Relaxed crystal structures

MgTeO4 (I-4), no spin, relaxed in r2SCAN:
{"group": "I-4", "cell": {"a": 5.691, "c": 8.119}, "sites": [["Mg", "2a", 0, 0, 0], ["Te", "2c", 0, 0.5, 0.25], ["O", "8g", 0.1179, 0.265, 0.125]]}

MgMoO4 (C2/m), relaxed in r2SCAN:
{"group": "C2/m", "cell": {"a": 11.069, "b": 6.165, "c": 6.951, "beta": 104.04}, "sites": [["Mg", "4i", 0.1118, 0, 0.1898], ["Mo", "4i", 0.8039, 0, 0.2611], ["O", "4i", 0.9242, 0, 0.1242], ["O", "4i", 0.1285, 0, 0.4853], ["O", "8j", 0.2109, 0.2683, 0.2008]]}

Mg5Mo4Re2O24 (P-1), relaxed in r2SCAN:
{"group": "P-1", "cell": {"a": 5.891, "b": 5.962, "c": 21.81, "alpha": 82.32, "beta": 87.32, "gamma": 62.56}, "sites": [["Mg", "2i", 0.1574, 0.3122, 0.0585], ["Mg", "2i", 0.7712, 0.9001, 0.243], ["Mg", "1h", 0.5, 0.5, 0.5], ["Mo", "2i", 0.8046, 0.9472, 0.0791], ["Mo", "2i", 0.1248, 0.2694, 0.2257], ["Re", "2i", 0.8276, 0.8724, 0.4239], ["O", "2i", 0.0404, 0.0497, 0.0786], ["O", "2i", 0.9121, 0.6781, 0.0364], ["O", "2i", 0.5253, 0.1917, 0.0429], ["O", "2i", 0.1855, 0.351, 0.1486], ["O", "2i", 0.733, 0.867, 0.1549], ["O", "2i", 0.9071, 0.1428, 0.2279], ["O", "2i", -0.0041, 0.5394, 0.2661], ["O", "2i", 0.4117, 0.0419, 0.2645], ["O", "2i", 0.8298, 0.923, 0.3455], ["O", "2i", 0.6634, 0.697, 0.4462], ["O", "2i", 0.1417, 0.7011, 0.4512], ["O", "2i", 0.6742, 0.1662, 0.4516]]}

Mg2MoRe2O12 (Pbcn), no spin, relaxed in r2SCAN:
{"group": "Pbcn", "cell": {"a": 12.986, "b": 9.376, "c": 9.497}, "sites": [["Mg", "8d", 0.3829, 0.2379, 0.4618], ["Mo", "4c", 0, 0.4777, 0.25], ["Re", "8d", 0.3537, 0.4055, 0.1252], ["O", "8d", 0.1463, 0.0871, 0.0962], ["O", "8d", 0.0503, 0.37, 0.1149], ["O", "8d", 0.2651, 0.325, 0.0158], ["O", "8d", 0.4008, 0.0889, 0.3144], ["O", "8d", 0.4749, 0.3406, 0.088], ["O", "8d", 0.324, 0.3743, 0.2996]]}

MgWO4 (P-1), relaxed in r2SCAN:
{"group": "P-1", "cell": {"a": 5.633, "b": 5.832, "c": 6.542, "alpha": 78.52, "beta": 93.92, "gamma": 73.33}, "sites": [["Mg", "2i", 0.0937, 0.2693, 0.191], ["W", "2i", 0.2903, 0.1413, 0.743], ["O", "2i", -0.1645, 0.1053, 0.2288], ["O", "2i", 0.128, 0.3738, 0.8762], ["O", "2i", 0.2412, 0.28, 0.4725], ["O", "2i", 0.6197, 1.0309, 0.8212]]}

MgMoO4 (P-1), relaxed in r2SCAN:
{"group": "P-1", "cell": {"a": 5.56, "b": 5.746, "c": 6.56, "alpha": 78.37, "beta": 93.01, "gamma": 74.09}, "sites": [["Mg", "2i", 0.0967, 0.2696, 0.1903], ["Mo", "2i", 0.2915, 0.1508, 0.7321], ["O", "2i", -0.1649, 0.0994, 0.2388], ["O", "2i", 0.1341, 0.3732, 0.8779], ["O", "2i", 0.2435, 0.2966, 0.4658], ["O", "2i", 0.618, 1.0403, 0.809]]}

MgSi2O5 (Ccc2), relaxed in r2SCAN:
{"group": "Ccc2", "cell": {"a": 5.939, "b": 14.452, "c": 5.37}, "sites": [["Mg", "4a", 0, 0, 0.305], ["Si", "8d", 0.3521, 0.147, 0.0403], ["O", "8d", 0.1563, 0.0705, 0.0556], ["O", "8d", 0.5207, 0.1332, 0.2752], ["O", "4c", 0.25, 0.25, 0.0532]]}

Mg4BeSi10O25 (Cmme), relaxed in r2SCAN:
{"group": "Cmme", "cell": {"a": 14.014, "b": 26.54, "c": 6.049}, "sites": [["Be", "4a", 0.25, 0, 0], ["Mg", "8j", 0.25, 0.0949, 0], ["Mg", "8j", 0.25, 0.1976, 0], ["Si", "16o", 0.1084, 0.0474, 0.3359], ["Si", "16o", 0.1106, 0.1465, 0.6287], ["Si", "8n", 0.1091, 0.25, 0.3586], ["O", "16o", 0.184, 0.04, 0.1397], ["O", "16o", 0.1796, 0.1454, 0.8406], ["O", "8n", 0.1804, 0.25, 0.1521], ["O", "8m", 0, 0.0515, 0.2428], ["O", "8m", 0, 0.1423, 0.7044], ["O", "4g", 0, 0.25, 0.2723], ["O", "8i", 0.1156, 0, 0.5], ["O", "16o", 0.1345, 0.0999, 0.4623], ["O", "16o", 0.1278, 0.1998, 0.5044]]}

Mg4BeSi10O25 (Cmme), relaxed in LDA:
{"group": "Cmme", "cell": {"a": 13.878, "b": 26.423, "c": 6.034}, "sites": [["Be", "4a", 0.25, 0, 0], ["Mg", "8j", 0.25, 0.0947, 0], ["Mg", "8j", 0.25, 0.1975, 0], ["Si", "16o", 0.1091, 0.0475, 0.3363], ["Si", "16o", 0.1118, 0.1465, 0.6278], ["Si", "8n", 0.1105, 0.25, 0.3597], ["O", "16o", 0.1845, 0.0398, 0.1389], ["O", "16o", 0.18, 0.1454, 0.8423], ["O", "8n", 0.1805, 0.25, 0.15], ["O", "8m", 0, 0.0524, 0.2439], ["O", "8m", 0, 0.1424, 0.6992], ["O", "4g", 0, 0.25, 0.2785], ["O", "8i", 0.1156, 0, 0.5], ["O", "16o", 0.1369, 0.0999, 0.4622], ["O", "16o", 0.1309, 0.1998, 0.5046]]}

Mg7BeSi16O40 (P2), relaxed in r2SCAN:
{"group": "P2", "cell": {"a": 7.521, "b": 6.097, "c": 21.32, "beta": 68.82}, "sites": [["Be", "1a", 0, -0.001, 0], ["Mg", "2e", -0.012, -0.011, 0.1185], ["Mg", "2e", 0.0038, 0.0001, 0.2432], ["Mg", "2e", 0.0024, 0.0085, 0.3717], ["Mg", "1b", 0, -0.0045, 0.5], ["Si", "2e", 0.282, 0.3273, 0.0274], ["Si", "2e", 0.2772, 0.6307, 0.1501], ["Si", "2e", 0.2848, 0.362, 0.2755], ["Si", "2e", 0.2811, 0.64, 0.4025], ["Si", "2e", 0.2793, 0.3642, 0.5296], ["Si", "2e", 0.2783, 0.6448, 0.6562], ["Si", "2e", 0.2739, 0.3727, 0.7847], ["Si", "2e", 0.2835, 0.6523, 0.9104], ["O", "2e", 0.1286, 0.1349, 0.036], ["O", "2e", 0.1308, 0.8312, 0.1618], ["O", "2e", 0.1492, 0.1513, 0.288], ["O", "2e", 0.1407, 0.8466, 0.4167], ["O", "2e", 0.1404, 0.1557, 0.5452], ["O", "2e", 0.1414, 0.855, 0.6732], ["O", "2e", 0.1364, 0.1624, 0.8026], ["O", "2e", 0.1416, 0.8585, 0.9346], ["O", "2e", 0.2531, 0.4996, 0.9748], ["O", "2e", 0.2448, 0.4462, 0.0998], ["O", "2e", 0.2381, 0.5275, 0.2241], ["O", "2e", 0.2442, 0.4769, 0.3482], ["O", "2e", 0.2391, 0.5173, 0.474], ["O", "2e", 0.237, 0.496, 0.5998], ["O", "2e", 0.2357, 0.5088, 0.7256], ["O", "2e", 0.2333, 0.5264, 0.8512], ["O", "1c", 0.5, 0.236, 0], ["O", "2e", 0.494, 0.7236, 0.1199], ["O", "2e", 0.5065, 0.2917, 0.2423], ["O", "2e", 0.5007, 0.7202, 0.3727], ["O", "1d", 0.5, 0.2872, 0.5]]}

Mg2Si5O12 (Pmma), relaxed in r2SCAN:
{"group": "Pmma", "cell": {"a": 5.364, "b": 16.756, "c": 6.162}, "sites": [["Mg", "4g", 0, 0.2113, 0], ["Si", "4k", 0.25, 0.0922, 0.3587], ["Si", "4k", 0.25, 0.3291, 0.6387], ["Si", "2f", 0.25, 0.5, 0.8539], ["O", "4k", 0.25, 0.1511, 0.1534], ["O", "4k", 0.25, 0.2724, 0.8492], ["O", "4k", 0.25, 0.4225, 0.7006], ["O", "2e", 0.25, 0, 0.2803], ["O", "4h", 0, 0.109, 0.5], ["O", "4h", 0, 0.31, 0.5], ["O", "2b", 0, 0.5, 0]]}

Mg4BeSi10O25 (P2/c), relaxed in r2SCAN:
{"group": "P2/c", "cell": {"a": 7.073, "b": 5.646, "c": 24.352, "beta": 82.55}, "sites": [["Be", "2e", 0, 0.0587, 0.25], ["Mg", "4g", 0.0067, 0.9031, 0.3492], ["Mg", "4g", 0.0115, 0.1319, 0.4507], ["Si", "4g", 0.2814, 0.3476, 0.9534], ["Si", "4g", 0.2636, 0.649, 0.0545], ["Si", "4g", 0.2553, 0.3572, 0.1575], ["Si", "4g", 0.2806, 0.6744, 0.2521], ["Si", "4g", 0.2946, 0.3573, 0.3515], ["O", "4g", 0.1632, 0.1301, 0.9802], ["O", "4g", 0.1499, 0.8717, 0.0807], ["O", "4g", 0.1235, 0.1618, 0.1906], ["O", "4g", 0.1468, 0.8838, 0.2769], ["O", "4g", 0.1683, 0.1461, 0.3788], ["O", "4g", 0.2008, 0.412, 0.0941], ["O", "4g", 0.2242, 0.6135, 0.1901], ["O", "4g", 0.2489, 0.4363, 0.2902], ["O", "4g", 0.2383, 0.5964, 0.3901], ["O", "4g", 0.2099, 0.4136, 0.4916], ["O", "2f", 0.5, 0.7533, 0.25], ["O", "4g", 0.4804, 0.297, 0.1512], ["O", "4g", 0.4914, 0.6792, 0.0484]]}

Mg4BeSi10O25 (P2/c), relaxed in r2SCAN:
{"group": "P2/c", "cell": {"a": 15.028, "b": 6.033, "c": 14.022, "beta": 118.46}, "sites": [["Be", "2e", 0, 0.0072, 0.25], ["Mg", "4g", 0.1897, 0.0014, 0.3444], ["Mg", "4g", 0.3952, -0.0029, 0.4482], ["Si", "4g", 0.1014, 0.3387, 0.1586], ["Si", "4g", 0.2988, 0.6272, 0.2601], ["Si", "4g", 0.505, 0.3589, 0.3618], ["Si", "4g", 0.9123, 0.6658, 0.0646], ["Si", "4g", 0.7127, 0.3707, 0.9667], ["O", "4g", 0.0795, 0.1467, 0.2238], ["O", "4g", 0.2894, 0.8367, 0.3253], ["O", "4g", 0.4974, 0.1521, 0.4288], ["O", "4g", 0.9197, 0.865, 0.1438], ["O", "4g", 0.7076, 0.1567, 0.0321], ["O", "4g", 0.0169, 0.5294, 0.1236], ["O", "4g", 0.2135, 0.4391, 0.24], ["O", "4g", 0.4119, 0.528, 0.3334], ["O", "4g", 0.8148, 0.5125, 0.042], ["O", "4g", 0.613, 0.5209, 0.9355], ["O", "4g", 0.1028, 0.243, 0.0511], ["O", "4g", 0.2851, 0.7034, 0.1432], ["O", "2f", 0.5, 0.2741, 0.25]]}
